Relaxed structures: RbCu3O2

In RbCu3O2, every Rb atom was replaced by Na, K or Tl. Each began in the structure of RbCu3O2, and the atoms and the lattice relaxed within its symmetry.

RbCu3O2 (P-3m1), relaxed in PBEsol (VASP) (doubtful: two programs disagree under PBEsol):
{"group": "P-3m1", "cell": {"a": 5.032, "c": 5.257}, "sites": [["Cu", "3f", 0, 0.5, 0.5], ["O", "2d", "1/3", "2/3", 0.2853], ["Rb", "1a", 0, 0, 0]]}

RbCu3O2 (P-3m1), relaxed in r2SCAN (VASP) (doubtful: two programs disagree under PBEsol):
{"group": "P-3m1", "cell": {"a": 5.058, "c": 5.261}, "sites": [["Cu", "3f", 0, 0.5, 0.5], ["O", "2d", "1/3", "2/3", 0.286], ["Rb", "1a", 0, 0, 0]]}

RbCu3O2 (P-3m1), relaxed in AM05 (SIESTA):
{"group": "P-3m1", "cell": {"a": 5.039, "c": 5.33}, "sites": [["Cu", "3f", 0, 0.5, 0.5], ["O", "2d", "1/3", "2/3", 0.2854], ["Rb", "1a", 0, 0, 0]]}

NaCu3O2 (P-3m1), unstable to distortion according to a learned potential, relaxed in PBEsol (VASP) (doubtful: two programs disagree under PBEsol):
{"group": "P-3m1", "cell": {"a": 5.03, "c": 4.193}, "sites": [["Cu", "3f", 0, 0.5, 0.5], ["Na", "1a", 0, 0, 0], ["O", "2d", "1/3", "2/3", 0.2315]]}

NaCu3O2 (P-3m1), unstable to distortion according to a learned potential, relaxed in r2SCAN (VASP) (doubtful: two programs disagree under PBEsol):
{"group": "P-3m1", "cell": {"a": 5.057, "c": 4.13}, "sites": [["Cu", "3f", 0, 0.5, 0.5], ["Na", "1a", 0, 0, 0], ["O", "2d", "1/3", "2/3", 0.2287]]}

NaCu3O2 (P-3m1), unstable to distortion according to a learned potential, relaxed in AM05 (SIESTA):
{"group": "P-3m1", "cell": {"a": 5.029, "c": 4.063}, "sites": [["Cu", "3f", 0, 0.5, 0.5], ["Na", "1a", 0, 0, 0], ["O", "2d", "1/3", "2/3", 0.2172]]}

KCu3O2 (P-3m1), relaxed in PBEsol (VASP) (doubtful: two programs disagree under PBEsol):
{"group": "P-3m1", "cell": {"a": 5.011, "c": 5.007}, "sites": [["Cu", "3f", 0, 0.5, 0.5], ["K", "1a", 0, 0, 0], ["O", "2d", "1/3", "2/3", 0.2731]]}

KCu3O2 (P-3m1), relaxed in r2SCAN (VASP) (doubtful: two programs disagree under PBEsol):
{"group": "P-3m1", "cell": {"a": 5.033, "c": 4.979}, "sites": [["Cu", "3f", 0, 0.5, 0.5], ["K", "1a", 0, 0, 0], ["O", "2d", "1/3", "2/3", 0.272]]}

KCu3O2 (P-3m1), relaxed in AM05 (SIESTA):
{"group": "P-3m1", "cell": {"a": 5.007, "c": 5.07}, "sites": [["Cu", "3f", 0, 0.5, 0.5], ["K", "1a", 0, 0, 0], ["O", "2d", "1/3", "2/3", 0.272]]}

TlCu3O2 (P-3m1), relaxed in PBEsol (VASP) (doubtful: it relaxed to a cell whose proportions differ from the given one's by over 8%):
{"group": "P-3m1", "cell": {"a": 5.344, "c": 3.682}, "sites": [["Cu", "3f", 0, 0.5, 0.5], ["O", "2d", "1/3", "2/3", 0.233], ["Tl", "1a", 0, 0, 0]]}

TlCu3O2 (P-3m1), relaxed in r2SCAN (VASP) (doubtful: it relaxed to a cell whose proportions differ from the given one's by over 8%):
{"group": "P-3m1", "cell": {"a": 5.377, "c": 3.814}, "sites": [["Cu", "3f", 0, 0.5, 0.5], ["O", "2d", "1/3", "2/3", 0.2452], ["Tl", "1a", 0, 0, 0]]}

KCu3O2 (P-3m1), held on the lattice of RbCu3O2, relaxed in HSE06 (VASP) (doubtful: two programs disagree under PBEsol):
{"group": "P-3m1", "cell": {"a": 5.231, "c": 5.288}, "sites": [["Cu", "3f", 0, 0.5, 0.5], ["K", "1a", 0, 0, 0], ["O", "2d", "1/3", "2/3", 0.302]]}

KCu3O2 (P-3m1), held on the lattice of RbCu3O2, relaxed in PBEsol (VASP) (doubtful: two programs disagree under PBEsol):
{"group": "P-3m1", "cell": {"a": 5.032, "c": 5.257}, "sites": [["Cu", "3f", 0, 0.5, 0.5], ["K", "1a", 0, 0, 0], ["O", "2d", "1/3", "2/3", 0.2849]]}

KCu3O2 (P-3m1), held on the lattice of RbCu3O2, relaxed in r2SCAN (VASP) (doubtful: two programs disagree under PBEsol):
{"group": "P-3m1", "cell": {"a": 5.058, "c": 5.26}, "sites": [["Cu", "3f", 0, 0.5, 0.5], ["K", "1a", 0, 0, 0], ["O", "2d", "1/3", "2/3", 0.2856]]}

KCu3O2 (P-3m1), held on the lattice of RbCu3O2, relaxed in AM05 (SIESTA):
{"group": "P-3m1", "cell": {"a": 5.039, "c": 5.329}, "sites": [["Cu", "3f", 0, 0.5, 0.5], ["K", "1a", 0, 0, 0], ["O", "2d", "1/3", "2/3", 0.2848]]}
